Relaxed structures: Im-3m Na(110) on P21/m Ta2Se3(10-1)

8 cells of Na(110) on 3 of Ta2Se3(10-1), with [1-1-2] along [010]; the film is strained by +2.6% and +0.0% in the plane and −0.8% along its normal. The learned potential PET-MAD placed the film on the substrate, for up to three pairs of terminations. DFT then relaxed up to 6 Å on each side of the interface, with the rest of the substrate held and the rest of the film rigid, and the same atoms of each slab alone.

The interface (Na32Se36Ta24), relaxed in r2SCAN+rVV10:
92
Lattice="-10.2449 0 0 -3.415 -9.912 0 0 0 33.6" pbc="T T F"
Se -11.094 -3.503 6.518
Se -7.68 -3.503 6.518
Se -4.264 -3.503 6.518
Se -9.386 -0.27 6.649
Se -5.971 -0.27 6.649
Se -2.556 -0.27 6.649
Se -9.386 -6.493 6.944
Se -5.971 -6.493 6.944
Se -2.556 -6.493 6.944
Ta -11.093 -8.327 7.465
Ta -7.678 -8.327 7.465
Ta -4.263 -8.327 7.465
Ta -7.682 -1.62 8.232
Ta -4.267 -1.62 8.232
Ta -0.852 -1.62 8.232
Ta -9.389 -4.104 8.343
Ta -5.974 -4.104 8.343
Ta -2.559 -4.104 8.343
Ta -9.387 -7.296 9.482
Ta -5.972 -7.296 9.482
Ta -2.557 -7.296 9.482
Se -11.094 -9.212 9.809
Se -7.679 -9.212 9.809
Se -4.264 -9.212 9.809
Se -9.389 -2.21 10.017
Se -5.974 -2.21 10.017
Se -2.559 -2.21 10.017
Se -11.094 -5.309 10.118
Se -7.679 -5.309 10.118
Se -4.264 -5.309 10.118
Se -9.391 -7.431 12.485
Se -5.98 -7.43 12.506
Se -2.564 -7.431 12.489
Se -7.682 -0.663 12.577
Se -4.276 -0.653 12.582
Se -0.859 -0.649 12.573
Se -5.975 -3.551 12.801
Se -9.388 -3.539 12.777
Se -2.57 -3.541 12.784
Ta -11.1 -5.426 13.121
Ta -7.689 -5.434 13.155
Ta -4.267 -5.438 13.163
Ta -11.091 -8.707 14.273
Ta -7.697 -8.703 14.288
Ta -4.282 -8.704 14.286
Ta -9.399 -1.198 14.374
Ta -5.978 -1.205 14.385
Ta -2.559 -1.204 14.374
Ta -2.545 -4.451 15.146
Ta -9.417 -4.444 15.138
Ta -5.978 -4.45 15.171
Se -11.098 -6.29 15.624
Se -7.698 -6.268 15.701
Se -4.265 -6.277 15.718
Se -11.094 -2.573 16.003
Se -7.688 -2.581 16.02
Se -4.261 -2.592 16.03
Se -12.808 -9.25 16.149
Se -9.41 -9.26 16.167
Se -5.99 -9.283 16.16
Na -7.714 -7.99 18.143
Na -11.19 -7.665 18.097
Na -4.349 -8.175 18.214
Na -2.477 -1.621 18.219
Na -9.332 -1.443 18.15
Na -5.893 -1.432 18.208
Na -7.892 -4.587 18.301
Na -4.279 -4.773 18.365
Na -10.528 -4.716 20.878
Na -6.941 -9.691 21.263
Na -10.312 -8.622 21.303
Na -3.415 -7.086 21.343
Na -6.865 -6.064 21.256
Na -7.122 -2.407 21.307
Na -3.669 -3.308 21.392
Na -10.444 -0.9 21.355
Na -12.117 -9.662 24.178
Na -5.287 -8.422 24.178
Na -8.702 -7.184 24.178
Na -12.117 -5.944 24.178
Na -5.287 -4.705 24.178
Na -8.702 -3.466 24.178
Na -1.873 -2.228 24.178
Na -5.287 -0.989 24.178
Na -6.995 -9.658 27.111
Na -10.41 -8.419 27.111
Na -3.58 -7.18 27.111
Na -6.995 -5.941 27.111
Na -10.41 -4.702 27.111
Na -3.58 -3.462 27.111
Na -6.995 -2.224 27.111
Na -10.41 -0.985 27.111

The strained slab of Im-3m Na(110) alone (Na32), relaxed in r2SCAN+rVV10:
32
Lattice="-10.2449 0 0 -3.415 -9.912 0 0 0 22.4" pbc="T T F"
Na -12.133 -9.673 6.821
Na -5.308 -8.429 6.832
Na -8.726 -7.186 6.824
Na -12.138 -5.951 6.823
Na -5.311 -4.709 6.826
Na -8.709 -3.475 6.832
Na -1.88 -2.232 6.829
Na -5.301 -0.996 6.831
Na -7.013 -9.666 9.72
Na -10.433 -8.424 9.708
Na -3.595 -7.197 9.716
Na -7.012 -5.95 9.711
Na -10.427 -4.715 9.709
Na -3.597 -3.473 9.707
Na -7.007 -2.237 9.715
Na -10.419 -0.994 9.715
Na -12.133 -9.662 12.646
Na -5.303 -8.423 12.646
Na -8.718 -7.184 12.646
Na -12.133 -5.945 12.646
Na -5.303 -4.706 12.646
Na -8.718 -3.467 12.646
Na -1.888 -2.228 12.646
Na -5.303 -0.989 12.646
Na -7.01 -9.658 15.579
Na -10.425 -8.419 15.579
Na -3.595 -7.18 15.579
Na -7.01 -5.941 15.579
Na -10.425 -4.702 15.579
Na -3.595 -3.463 15.579
Na -7.01 -2.224 15.579
Na -10.425 -0.985 15.579
